Relaxed structures: Al0.0625Ga0.9375Sb/GaSb on InAs(001)

Each layer is strained to the substrate's lattice, and an alloy is one quasirandom cell.

A superlattice of the two layers (Al2Ga46Sb48), relaxed in r2SCAN:
96
Lattice="8.6069 0 0 0 8.6069 0 0 0 36.8122" pbc="T T T"
Al 0 0 0.773
Ga 4.303 0 0.773
Ga 0 4.303 0.768
Ga 4.303 4.303 0.77
Sb 2.16 0 2.314
Sb 6.447 0 2.314
Sb 2.152 4.303 2.304
Sb 6.455 4.303 2.304
Ga 2.155 2.155 3.843
Ga 6.452 2.155 3.843
Ga 2.155 6.452 3.843
Ga 6.452 6.452 3.843
Sb 0 2.152 5.373
Sb 4.303 2.154 5.378
Sb 0 6.455 5.373
Sb 4.303 6.453 5.378
Ga 0 0 6.907
Ga 4.303 0 6.908
Ga 0 4.303 6.907
Ga 4.303 4.303 6.908
Sb 2.152 0 8.443
Sb 6.455 0 8.443
Sb 2.154 4.303 8.439
Sb 6.453 4.303 8.439
Ga 2.154 2.155 9.973
Ga 6.453 2.155 9.973
Ga 2.154 6.452 9.973
Ga 6.452 6.452 9.973
Sb 0 2.16 11.504
Sb 4.303 2.152 11.513
Sb 0 6.447 11.504
Sb 4.303 6.455 11.513
Al 0 0 13.047
Ga 0 4.303 13.046
Ga 4.303 4.303 13.048
Ga 4.303 0 13.051
Sb 2.159 0 14.59
Sb 6.448 0 14.59
Sb 2.152 4.303 14.582
Sb 6.455 4.303 14.582
Ga 2.155 2.154 16.12
Ga 6.452 2.154 16.12
Ga 2.155 6.452 16.12
Ga 6.452 6.452 16.12
Sb 0 2.152 17.651
Sb 4.303 2.155 17.656
Sb 0 6.455 17.651
Sb 4.303 6.452 17.656
Ga 0 0 19.185
Ga 4.303 0 19.186
Ga 0 4.303 19.186
Ga 4.303 4.303 19.19
Sb 2.151 0 20.719
Sb 6.456 0 20.719
Sb 2.151 4.303 20.72
Sb 6.456 4.303 20.72
Ga 2.151 2.152 22.252
Ga 6.456 2.152 22.252
Ga 2.151 6.455 22.252
Ga 6.456 6.455 22.252
Sb 0 2.152 23.784
Sb 4.303 2.152 23.783
Sb 0 6.455 23.784
Sb 4.303 6.455 23.783
Ga 0 0 25.316
Ga 4.303 0 25.315
Ga 0 4.303 25.315
Ga 4.303 4.303 25.315
Sb 2.152 0 26.848
Sb 6.455 0 26.848
Sb 2.152 4.303 26.849
Sb 6.455 4.303 26.849
Ga 2.152 2.152 28.382
Ga 6.455 2.152 28.382
Ga 2.152 6.455 28.382
Ga 6.455 6.455 28.382
Sb 0 2.152 29.916
Sb 4.303 2.151 29.915
Sb 0 6.455 29.916
Sb 4.303 6.456 29.915
Ga 4.303 0 31.45
Ga 0 4.303 31.45
Ga 4.303 4.303 31.447
Ga 0 0 31.45
Sb 2.152 0 32.982
Sb 6.455 0 32.982
Sb 2.154 4.303 32.979
Sb 6.453 4.303 32.979
Ga 2.154 2.154 34.512
Ga 6.453 2.154 34.512
Ga 2.154 6.453 34.512
Ga 6.453 6.453 34.512
Sb 0 2.159 36.041
Sb 4.303 2.152 36.049
Sb 0 6.448 36.041
Sb 4.303 6.455 36.049
